Relaxed structures from a DFT study of O on As's site next to interstitial H in GaAs (F-43m)

They can include metastable forms and reference structures, such as a clean host or a free molecule. Learned potentials proposed many of the starting structures, and made any amorphous part.

A periodic cell (As127Ga128HO), relaxed in DD-r2SCAN (8.6% exact exchange):
257
Lattice="-11.3152 11.3152 11.3152 11.3152 -11.3152 11.3152 11.3152 11.3152 -11.3152" pbc="T T T"
As 12.723 9.902 -9.895
As 9.899 12.728 -9.901
Ga 11.309 8.484 -8.483
Ga 8.485 11.309 -8.487
As 12.727 7.072 -7.067
As 9.884 9.884 -7.067
Ga 11.314 5.658 -5.651
Ga 8.459 8.457 -5.658
Ga 11.308 11.306 -5.657
Ga 8.488 14.136 -5.66
Ga 5.665 16.957 -5.664
As 7.071 15.549 -4.25
As 12.734 4.259 -4.226
As 9.899 7.072 -4.237
As 7.067 9.89 -4.242
As 12.727 9.901 -4.237
As 9.9 12.724 -4.242
As 4.265 18.351 -4.221
Ga 5.666 2.828 -2.82
Ga 11.318 2.834 -2.826
Ga 8.478 5.656 -2.834
Ga 14.143 5.684 -2.799
Ga 5.65 8.469 -2.836
Ga 11.312 8.492 -2.816
Ga 8.486 11.309 -2.825
Ga 5.637 14.141 -2.848
Ga 2.821 16.957 -2.821
As 7.078 1.414 -1.408
As 12.734 1.417 -1.414
As 4.235 4.235 -1.425
As 9.9 4.249 -1.414
As 15.564 4.245 -1.414
As 7.071 7.071 -1.414
As 12.734 7.116 -1.368
As 4.243 9.89 -1.419
As 9.91 9.909 -1.396
As 7.043 12.726 -1.443
As 4.235 15.549 -1.414
As 1.414 18.381 -1.408
Ga 8.434 14.169 -0.052
Ga 0.003 0.003 -0.001
Ga 5.665 0.007 0.016
Ga 11.322 0.002 0.003
Ga 2.825 2.825 -0.001
Ga 8.49 2.833 0.005
Ga 14.15 2.83 0
Ga 5.652 5.656 -0.007
Ga 11.317 5.666 0.004
Ga 2.828 8.457 -0.026
Ga 8.488 8.489 0.003
Ga -0.002 11.309 0
Ga 5.661 11.309 0.001
Ga 2.826 14.136 0.003
Ga -0.005 16.968 0.005
Ga 5.639 16.979 -0.006
Ga 2.821 19.794 0.016
As 7.071 -1.407 1.424
As 12.735 -1.416 1.414
As 4.241 1.42 1.42
As 9.902 1.414 1.416
As 15.574 1.409 1.398
As 1.415 4.244 1.415
As 7.071 4.249 1.414
As 12.73 4.243 1.414
As 4.249 7.072 1.413
As 9.906 7.079 1.42
As 1.419 9.884 1.398
As 7.09 9.909 1.424
As -1.415 12.728 1.414
As 4.244 12.724 1.414
As 9.836 12.784 1.35
As 1.414 15.557 1.416
As 7.048 15.573 1.4
As 4.235 18.387 1.424
Ga 5.637 -2.809 2.832
Ga 11.312 -2.828 2.826
Ga 2.82 0.008 2.832
Ga 8.488 0.002 2.837
Ga 14.153 -0.001 2.823
Ga -0.001 2.829 2.828
Ga 5.66 2.834 2.832
Ga 11.314 2.83 2.829
Ga 16.975 2.825 2.823
Ga -2.825 5.653 2.824
Ga 2.834 5.658 2.828
Ga 8.489 5.666 2.831
Ga 14.14 5.659 2.832
Ga 0.003 8.484 2.823
Ga 5.669 8.492 2.826
Ga 11.318 8.499 2.832
Ga -2.831 11.318 2.832
Ga 2.829 11.306 2.823
Ga 8.516 11.349 2.818
Ga -0.001 14.144 2.829
Ga 5.656 14.147 2.826
Ga 2.826 16.97 2.837
As 7.043 -4.215 4.247
As 4.23 -1.402 4.25
As 9.9 -1.416 4.249
As 15.558 -1.42 4.241
As 1.409 1.419 4.249
As 7.071 1.417 4.248
As 12.725 1.409 4.239
As 18.386 1.41 4.241
As -1.413 4.241 4.244
As 9.899 4.243 4.245
As 15.556 4.238 4.237
As 4.259 4.259 4.249
As -4.237 7.066 4.244
As 1.418 7.072 4.241
As 7.117 7.116 4.249
As 12.735 7.077 4.249
As -1.41 9.902 4.237
As 4.249 9.901 4.241
As 10.026 10.015 4.241
As -4.249 12.724 4.249
As 1.419 12.734 4.239
As 7.079 12.736 4.237
As -1.415 15.559 4.245
As 4.244 15.559 4.249
Ga 14.134 -2.836 5.649
Ga 14.135 2.826 5.65
Ga 8.562 8.563 5.645
Ga 0.002 11.323 5.65
Ga 5.664 11.324 5.649
Ga 5.661 -5.658 5.664
Ga 2.826 -2.828 5.664
Ga 8.486 -2.833 5.664
Ga 5.656 0.002 5.664
Ga 11.308 -0.001 5.667
Ga 16.971 -0.006 5.656
Ga 2.837 2.835 5.659
Ga 8.485 2.83 5.664
Ga 0.007 5.655 5.655
Ga 5.686 5.684 5.657
Ga 11.318 5.659 5.655
Ga 14.177 8.442 5.691
Ga -2.814 8.479 5.651
Ga 2.834 8.487 5.656
Ga -5.614 11.281 5.691
Ga -2.831 14.14 5.655
Ga 2.829 14.15 5.667
As 9.91 -4.262 7.064
As 15.542 -4.264 7.057
As 4.243 -4.239 7.083
As 7.067 -1.415 7.083
As 12.727 -1.42 7.072
As 4.243 1.417 7.078
As 9.884 1.409 7.089
As 15.545 1.408 7.059
As 1.419 4.243 7.073
As 7.071 4.245 7.078
As 12.723 4.238 7.071
As -1.406 7.072 7.065
As 4.253 7.076 7.073
As 9.908 7.083 7.065
As -4.208 9.879 7.094
As 1.42 9.913 7.059
As 7.092 9.916 7.057
As -7.032 12.67 7.113
As -1.41 12.736 7.07
As 4.249 12.732 7.072
As -4.254 15.55 7.065
Ga 14.131 -5.733 8.41
Ga 8.561 11.328 8.41
Ga 8.488 -5.66 8.484
Ga 5.65 -2.822 8.504
Ga 11.312 -2.841 8.481
Ga 2.819 0.009 8.494
Ga 8.459 0 8.516
Ga 14.142 -0.006 8.486
Ga -0.004 2.832 8.486
Ga 5.651 2.831 8.499
Ga 11.309 2.825 8.489
Ga -2.836 5.664 8.468
Ga 2.835 5.657 8.49
Ga 8.487 5.665 8.481
Ga -5.648 8.477 8.496
Ga 0.003 8.506 8.467
Ga 5.674 8.494 8.479
Ga 11.315 8.478 8.495
Ga -8.453 11.281 8.531
Ga -2.814 11.322 8.494
Ga 2.834 11.317 8.486
Ga 5.669 14.146 8.481
As 9.906 -7.078 9.894
As 12.734 -4.289 9.857
As 7.071 -4.243 9.902
As 4.227 -1.399 9.922
As 9.899 -1.421 9.901
As 1.407 1.421 9.909
As 7.027 1.409 9.947
As 12.727 1.41 9.901
As 4.234 4.233 9.919
As 9.894 4.243 9.901
As -1.429 4.257 9.877
As -4.24 7.068 9.905
As 1.418 7.101 9.872
As 7.073 7.072 9.901
As -7.051 9.879 9.937
As -1.406 9.908 9.901
As 4.253 9.9 9.897
As 9.908 9.908 9.89
As -9.896 12.724 9.896
As 7.117 12.724 9.857
Ga 8.489 -8.489 11.307
Ga 5.652 -5.65 11.317
Ga 11.317 -5.661 11.307
Ga 8.478 -2.824 11.317
Ga -0.012 0.034 11.346
Ga 2.794 2.84 11.346
Ga 8.477 2.827 11.319
Ga -0.025 5.71 11.263
Ga 5.654 5.655 11.318
Ga -2.836 8.504 11.309
Ga 2.835 8.483 11.316
Ga 8.487 8.491 11.308
Ga 5.686 11.315 11.289
Ga 2.816 -2.753 11.391
Ga 5.581 0.012 11.391
As 7.071 -7.072 12.724
As 4.235 -4.233 12.738
As 9.9 -4.243 12.724
As 7.061 -1.407 12.738
As 7.064 4.237 12.735
As 1.359 4.307 12.666
As -1.429 7.096 12.715
As 4.234 7.054 12.739
As 9.894 7.072 12.73
As 7.071 9.895 12.728
As 1.412 -1.3 12.855
As 4.128 1.416 12.855
Ga -0.116 2.944 14.029
Ga 5.666 -2.838 14.145
Ga 5.645 2.826 14.147
Ga 2.794 5.627 14.133
Ga -2.882 5.71 14.119
Ga 8.477 5.654 14.146
Ga 5.651 8.474 14.142
Ga 2.762 0.066 14.481
H 0.769 2.06 14.913
As -1.479 4.307 15.504
As 4.283 -1.455 15.618
As 4.128 4.117 15.556
As 7.027 7.026 15.564
As 1.407 7.064 15.552
O 1.95 0.878 16.095
Ga 0.336 0.067 16.906
Ga 2.762 2.492 16.906
Ga -2.799 2.84 16.939
Ga -0.012 5.627 16.939
Ga 5.581 5.582 16.96
As -1.289 1.416 18.273
As 1.412 4.117 18.273
As 1.473 -1.455 18.428
As -4.226 4.234 18.379
Ga 0.002 2.826 19.789

A periodic cell (As127Ga128HO, charge +2), relaxed in r2SCAN:
257
Lattice="-11.3358 11.3358 11.3358 11.3358 -11.3358 11.3358 11.3358 11.3358 -11.3358" pbc="T T T"
Ga 11.332 11.335 -11.32
Ga 11.34 8.508 -8.497
Ga 8.502 11.335 -8.497
As 12.753 7.09 -7.082
As 9.918 9.918 -7.083
As 7.086 12.752 -7.084
Ga 5.682 5.669 -5.659
Ga 11.342 5.674 -5.66
Ga 16.989 5.672 -5.666
Ga 8.507 8.501 -5.662
Ga 5.674 11.337 -5.664
As 7.098 4.251 -4.25
As 9.916 12.751 -4.254
As 12.757 4.268 -4.234
As 18.409 4.258 -4.245
As 9.926 7.09 -4.243
As 7.088 9.916 -4.246
Ga 5.693 2.844 -2.822
Ga 11.342 2.841 -2.828
Ga 16.987 2.837 -2.831
Ga 8.512 5.673 -2.829
Ga 14.169 5.691 -2.81
Ga 5.671 8.497 -2.832
Ga 11.344 8.506 -2.826
Ga 8.508 11.335 -2.833
Ga 5.66 14.176 -2.843
As 1.419 1.418 -1.399
As 7.098 1.416 -1.414
As 12.752 1.42 -1.411
As 18.397 1.427 -1.397
As 4.255 4.245 -1.423
As 9.925 4.259 -1.411
As 15.583 4.258 -1.409
As 7.09 7.087 -1.414
As 12.761 7.124 -1.377
As 4.247 9.911 -1.424
As 9.928 9.924 -1.405
As 7.071 12.745 -1.427
As 4.246 15.588 -1.421
As 1.426 18.42 -1.416
Ga 5.673 0.008 0.001
Ga 11.339 0.003 0.006
Ga 16.99 -0.007 0.016
Ga 2.845 2.841 0.012
Ga 8.511 2.84 0.004
Ga 14.17 2.833 0.003
Ga 0.008 5.663 -0.007
Ga 5.672 5.67 -0.002
Ga 11.344 5.676 0.005
Ga 2.833 8.478 -0.023
Ga 8.507 8.504 0.001
Ga 0.006 11.329 -0.005
Ga 5.653 11.334 -0.004
Ga 2.825 14.172 -0.008
Ga 8.462 14.19 -0.03
Ga 5.654 17.015 -0.01
As 1.42 -1.413 1.421
As 7.084 -1.413 1.417
As 12.755 -1.414 1.423
As 18.42 -1.417 1.422
As -1.419 1.418 1.421
As 4.257 1.419 1.42
As 9.921 1.418 1.42
As 15.583 1.419 1.424
As 1.417 4.25 1.417
As 7.089 4.254 1.415
As 12.753 4.251 1.419
As -1.41 7.08 1.41
As 4.247 7.078 1.411
As 9.928 7.098 1.423
As 1.421 9.902 1.401
As 7.073 9.913 1.411
As -1.405 12.749 1.414
As 9.881 12.717 1.394
As 4.237 12.751 1.409
As 1.418 15.591 1.414
As 7.065 15.591 1.413
As -1.407 18.428 1.418
Ga 5.66 -2.825 2.828
Ga 11.33 -2.821 2.833
Ga 17.008 -2.833 2.843
Ga 2.838 0.005 2.836
Ga 8.501 0.004 2.834
Ga 14.171 0.001 2.842
Ga 0.003 2.833 2.836
Ga 5.675 2.837 2.836
Ga 11.339 2.832 2.835
Ga 17.011 2.832 2.832
Ga -2.825 5.664 2.829
Ga 2.834 5.665 2.835
Ga 8.509 5.668 2.834
Ga 14.181 5.657 2.827
Ga 0.006 8.496 2.827
Ga 5.652 8.499 2.832
Ga 11.37 8.492 2.834
Ga -2.816 11.333 2.832
Ga 2.824 11.33 2.827
Ga 8.434 11.35 2.846
Ga 0.004 14.172 2.833
Ga 5.632 14.182 2.822
Ga -2.813 17.012 2.84
Ga 2.825 17.012 2.832
As 4.247 4.244 4.25
As 15.593 4.249 4.249
As 1.416 7.08 4.249
As 7.061 7.066 4.241
As -1.405 9.915 4.248
As 4.236 9.912 4.248
As 9.858 9.875 4.214
As 7.071 -4.241 4.26
As 12.754 -4.237 4.251
As 4.251 -1.414 4.253
As 9.916 -1.414 4.253
As 15.592 -1.415 4.255
As 1.416 1.415 4.252
As 7.086 1.416 4.252
As 12.752 1.417 4.254
As -1.415 4.248 4.251
As 9.917 4.247 4.25
As -4.238 7.082 4.252
As 12.755 7.067 4.251
As -4.229 12.752 4.252
As 1.418 12.754 4.25
As 7.031 12.753 4.252
As -1.405 15.59 4.255
As 4.237 15.595 4.254
As -4.245 18.417 4.252
Ga 14.184 8.47 5.642
Ga 11.367 -5.661 5.67
Ga 2.834 -2.831 5.669
Ga 8.508 -2.835 5.669
Ga 14.179 -2.825 5.674
Ga 0 -0.002 5.668
Ga 5.674 -0.004 5.667
Ga 11.336 0.001 5.67
Ga -2.835 2.835 5.665
Ga 2.835 2.826 5.668
Ga 8.502 2.829 5.67
Ga 14.174 2.832 5.663
Ga 0.004 5.662 5.665
Ga 5.654 5.653 5.675
Ga 11.332 5.653 5.67
Ga -2.813 8.494 5.663
Ga 2.824 8.495 5.669
Ga 8.444 8.456 5.692
Ga -5.608 11.318 5.686
Ga 0.004 11.337 5.668
Ga 5.63 11.324 5.68
Ga -2.816 14.172 5.671
Ga 2.824 14.178 5.674
Ga 8.434 14.159 5.654
Ga 10.968 11.023 5.981
As 9.928 -4.263 7.08
As 15.588 -4.26 7.079
As 4.247 -4.243 7.093
As 1.418 -1.416 7.086
As 7.088 -1.421 7.089
As 12.753 -1.418 7.084
As 4.257 1.414 7.084
As 9.918 1.415 7.086
As 15.587 1.415 7.083
As 1.419 4.246 7.083
As 7.084 4.247 7.086
As 12.756 4.248 7.081
As -4.252 4.252 7.082
As -7.078 7.087 7.086
As -1.408 7.078 7.085
As 4.244 7.08 7.085
As 9.912 7.075 7.084
As -4.213 9.906 7.099
As 1.417 9.918 7.086
As 7.059 9.912 7.092
As -7.04 12.724 7.095
As -1.405 12.756 7.089
As 4.236 12.756 7.092
As 9.858 12.791 7.129
Ga 11.37 -8.501 8.512
Ga 8.507 -5.669 8.5
Ga 14.177 -5.722 8.451
Ga 5.671 -2.835 8.507
Ga 11.344 -2.842 8.498
Ga 2.843 -0.005 8.494
Ga 8.507 -0.006 8.503
Ga 14.17 0 8.499
Ga -0.006 2.835 8.49
Ga 5.673 2.826 8.502
Ga 11.34 2.83 8.497
Ga -2.841 5.674 8.492
Ga 2.831 5.662 8.499
Ga 8.494 5.657 8.51
Ga 14.169 5.666 8.493
Ga -5.659 8.506 8.498
Ga -0.002 8.505 8.499
Ga 5.648 8.489 8.515
Ga 11.308 8.476 8.529
Ga -2.813 11.341 8.51
Ga 2.824 11.335 8.509
Ga 8.444 11.312 8.549
Ga -8.488 11.362 8.535
As 9.928 -7.09 9.907
As 7.09 -4.253 9.918
As 12.761 -4.29 9.881
As 4.252 -1.41 9.929
As 9.926 -1.424 9.914
As 1.418 1.417 9.905
As 7.091 1.416 9.923
As 12.753 1.414 9.914
As 9.929 4.25 9.912
As -1.423 4.251 9.911
As 4.259 4.255 9.916
As -4.252 7.086 9.918
As 1.424 7.09 9.914
As 7.084 7.084 9.92
As -7.078 9.918 9.918
As -1.408 9.919 9.926
As 4.244 9.919 9.924
As 9.912 9.92 9.93
Ga 8.508 -8.502 11.336
Ga 5.672 -5.666 11.334
Ga 8.512 -2.839 11.331
Ga 0.031 -0.002 11.329
Ga 5.682 -0.009 11.335
Ga 2.841 2.823 11.3
Ga 8.523 2.828 11.328
Ga -0.024 5.697 11.307
Ga 5.675 5.665 11.339
Ga 11.333 5.668 11.337
Ga -8.502 8.511 11.339
Ga -2.841 8.512 11.33
Ga 2.831 8.506 11.343
Ga 8.494 8.494 11.348
Ga 2.841 -2.782 11.39
As 7.089 -7.083 12.75
As 4.286 1.469 12.747
As 1.452 4.277 12.727
As 7.125 4.267 12.737
As 4.259 7.089 12.749
As 4.255 -4.245 12.759
As 7.098 -1.417 12.753
As -7.089 7.09 12.752
As -1.423 7.093 12.753
As 1.439 -1.313 12.856
Ga -0.276 3.105 13.899
Ga 5.693 -2.846 14.16
Ga 2.975 0.09 14.241
Ga 5.738 2.853 14.151
Ga -2.874 5.699 14.15
Ga 2.841 5.704 14.181
As 4.286 4.257 15.536
As 4.295 -1.426 15.616
As -1.454 4.275 15.623
O 2.185 1.325 15.679
H 1.908 0.667 16.337
Ga 2.975 2.763 16.914
Ga 5.672 -5.668 16.996
As 1.439 4.148 18.318
As 1.451 -1.423 18.428

A periodic cell (As127Ga128HO), relaxed in r2SCAN:
257
Lattice="-11.3358 11.3358 11.3358 11.3358 -11.3358 11.3358 11.3358 11.3358 -11.3358" pbc="T T T"
As 12.746 9.92 -9.914
As 9.917 12.751 -9.919
Ga 11.33 8.499 -8.498
Ga 8.501 11.33 -8.503
As 12.75 7.085 -7.08
As 9.902 9.902 -7.08
Ga 11.334 5.668 -5.662
Ga 8.475 8.473 -5.668
Ga 11.329 11.327 -5.667
Ga 8.504 14.162 -5.67
Ga 5.675 16.988 -5.675
As 7.084 15.578 -4.258
As 12.757 4.267 -4.234
As 9.917 7.085 -4.245
As 7.08 9.908 -4.25
As 12.75 9.919 -4.245
As 9.918 12.747 -4.25
As 4.272 18.385 -4.229
Ga 5.648 14.167 -2.853
Ga 5.676 2.834 -2.825
Ga 11.339 2.839 -2.831
Ga 8.494 5.666 -2.839
Ga 14.169 5.694 -2.805
Ga 5.66 8.485 -2.841
Ga 11.333 8.508 -2.821
Ga 8.502 11.329 -2.83
Ga 2.826 16.988 -2.826
As 7.091 1.416 -1.41
As 12.757 1.419 -1.417
As 4.243 4.243 -1.427
As 9.918 4.257 -1.417
As 15.592 4.252 -1.417
As 7.084 7.084 -1.417
As 12.757 7.129 -1.371
As 4.251 9.908 -1.421
As 9.928 9.927 -1.398
As 7.056 12.749 -1.445
As 4.243 15.578 -1.417
As 1.417 18.414 -1.41
Ga 8.449 14.194 -0.052
Ga 0.003 0.003 -0.001
Ga 5.675 0.007 0.016
Ga 11.343 0.002 0.003
Ga 2.83 2.83 -0.001
Ga 8.506 2.839 0.005
Ga 14.175 2.835 0
Ga 5.662 5.666 -0.007
Ga 11.337 5.676 0.004
Ga 2.833 8.473 -0.026
Ga 8.504 8.504 0.003
Ga -0.002 11.33 0
Ga 5.671 11.329 0.001
Ga 2.831 14.162 0.003
Ga -0.005 16.999 0.005
Ga 5.649 17.01 -0.006
Ga 2.827 19.83 0.016
As 7.084 -1.41 1.426
As 12.758 -1.418 1.417
As 4.249 1.423 1.422
As 9.92 1.416 1.419
As 15.603 1.412 1.401
As 1.418 4.252 1.417
As 7.084 4.257 1.417
As 12.754 4.251 1.416
As 4.256 7.085 1.416
As 9.924 7.092 1.423
As 1.421 9.902 1.401
As 7.103 9.927 1.427
As 4.251 12.747 1.417
As -1.418 12.751 1.416
As 9.855 12.808 1.354
As 1.417 15.585 1.419
As 7.061 15.601 1.403
As 4.243 18.421 1.426
Ga 5.648 -2.815 2.837
Ga 11.332 -2.833 2.831
Ga 2.825 0.008 2.837
Ga 8.504 0.002 2.842
Ga 14.178 -0.001 2.828
Ga -0.001 2.834 2.833
Ga 5.67 2.839 2.837
Ga 11.335 2.835 2.834
Ga 17.006 2.831 2.829
Ga -2.83 5.663 2.829
Ga 2.839 5.668 2.833
Ga 8.505 5.676 2.836
Ga 14.166 5.669 2.838
Ga 0.003 8.499 2.829
Ga 5.68 8.508 2.832
Ga 11.338 8.514 2.837
Ga -2.836 11.339 2.838
Ga 2.834 11.327 2.828
Ga 8.532 11.37 2.823
Ga -0.002 14.17 2.834
Ga 5.666 14.173 2.831
Ga 2.831 17.001 2.842
As 15.586 -1.423 4.249
As 12.748 1.412 4.247
As 18.42 1.412 4.249
As 15.584 4.246 4.245
As 1.421 7.085 4.249
As -1.413 9.921 4.245
As 4.256 9.919 4.249
As 10.043 10.033 4.249
As 1.421 12.757 4.247
As 7.092 12.759 4.244
As 7.056 -4.223 4.255
As 4.237 -1.404 4.257
As 9.918 -1.418 4.257
As 1.412 1.421 4.256
As 7.084 1.419 4.256
As -1.416 4.249 4.252
As 4.267 4.267 4.256
As 9.917 4.251 4.252
As -4.245 7.078 4.252
As 7.13 7.129 4.256
As 12.758 7.09 4.257
As -4.256 12.747 4.257
As -1.418 15.588 4.252
As 4.251 15.587 4.257
Ga 5.671 -5.669 5.674
Ga 2.832 -2.833 5.674
Ga 8.502 -2.838 5.674
Ga 14.16 -2.841 5.659
Ga 5.667 0.002 5.674
Ga 11.329 -0.001 5.677
Ga 17.002 -0.006 5.666
Ga 2.842 2.84 5.669
Ga 8.501 2.835 5.674
Ga 14.161 2.831 5.66
Ga 0.007 5.665 5.666
Ga 5.696 5.694 5.668
Ga 11.339 5.669 5.665
Ga -2.819 8.494 5.661
Ga 2.839 8.502 5.666
Ga 14.203 8.457 5.702
Ga 8.577 8.578 5.656
Ga -5.624 11.302 5.702
Ga 0.002 11.344 5.66
Ga 5.674 11.345 5.659
Ga -2.836 14.166 5.665
Ga 2.834 14.176 5.677
As 9.928 -4.269 7.077
As 15.571 -4.271 7.07
As 4.251 -4.247 7.096
As 7.08 -1.418 7.096
As 12.75 -1.423 7.085
As 4.25 1.419 7.091
As 9.902 1.412 7.102
As 15.573 1.411 7.072
As 12.746 4.246 7.083
As 1.422 4.251 7.086
As 7.084 4.252 7.091
As -1.408 7.085 7.078
As 4.261 7.089 7.086
As 9.926 7.095 7.077
As -4.216 9.897 7.107
As 1.422 9.932 7.072
As 7.104 9.934 7.07
As -7.044 12.693 7.127
As -1.413 12.759 7.083
As 4.256 12.755 7.085
As -4.262 15.579 7.077
Ga 14.157 -5.743 8.426
Ga 8.577 11.348 8.426
Ga 8.504 -5.671 8.5
Ga 5.66 -2.827 8.519
Ga 11.333 -2.847 8.496
Ga 2.824 0.009 8.509
Ga 8.475 0 8.531
Ga 14.167 -0.006 8.501
Ga -0.004 2.837 8.501
Ga 5.661 2.836 8.515
Ga 11.33 2.831 8.505
Ga -2.841 5.674 8.484
Ga 2.84 5.667 8.506
Ga 8.503 5.675 8.497
Ga -5.659 8.492 8.512
Ga 0.002 8.521 8.483
Ga 5.684 8.509 8.495
Ga 11.335 8.493 8.511
Ga -8.469 11.302 8.547
Ga -2.819 11.343 8.51
Ga 2.839 11.337 8.501
Ga 5.68 14.172 8.496
As 9.924 -7.091 9.912
As 7.084 -4.251 9.92
As 12.757 -4.297 9.875
As 4.235 -1.402 9.939
As 9.917 -1.423 9.919
As 1.41 1.424 9.927
As 12.75 1.412 9.919
As 4.242 4.241 9.937
As -1.432 4.265 9.895
As 9.913 4.251 9.919
As -4.248 7.081 9.923
As 1.42 7.113 9.891
As 7.085 7.085 9.919
As -1.408 9.926 9.919
As 4.261 9.918 9.915
As 9.926 9.926 9.909
As -9.914 12.747 9.914
As 7.13 12.748 9.875
As 7.04 1.412 9.965
As -7.064 9.897 9.955
Ga 8.505 -8.504 11.328
Ga 5.662 -5.661 11.337
Ga 11.337 -5.671 11.328
Ga 8.494 -2.829 11.337
Ga 8.493 2.832 11.339
Ga -0.025 5.72 11.284
Ga 5.665 5.665 11.339
Ga -2.841 8.52 11.33
Ga 2.84 8.498 11.337
Ga 8.503 8.507 11.329
Ga 5.696 11.336 11.309
Ga 2.821 -2.758 11.411
Ga -0.012 0.034 11.366
Ga 5.591 0.012 11.411
Ga 2.799 2.845 11.366
As 7.084 -7.085 12.747
As 9.918 -4.251 12.747
As 1.361 4.314 12.689
As -1.432 7.109 12.739
As 4.243 -4.241 12.761
As 7.074 -1.409 12.761
As 7.077 4.245 12.759
As 4.242 7.066 12.763
As 9.912 7.085 12.753
As 7.084 9.913 12.752
As 1.414 -1.303 12.878
As 4.136 1.419 12.878
Ga -0.114 2.947 14.057
Ga -2.886 5.72 14.145
Ga 5.676 -2.843 14.17
Ga 5.655 2.831 14.173
Ga 2.799 5.637 14.158
Ga 8.493 5.664 14.172
Ga 5.661 8.489 14.167
Ga 2.768 0.065 14.506
H 0.772 2.062 14.942
As -1.481 4.314 15.532
As 4.292 -1.459 15.646
As 4.136 4.126 15.585
As 7.04 7.039 15.592
As 1.41 7.077 15.58
O 1.956 0.878 16.126
Ga 0.335 0.065 16.938
Ga 2.768 2.498 16.939
Ga -2.804 2.845 16.97
Ga -0.012 5.637 16.97
Ga 5.591 5.592 16.992
As -1.292 1.419 18.307
As 1.414 4.126 18.307
As -4.233 4.241 18.413
As 1.476 -1.459 18.462
Ga 0.002 2.831 19.825
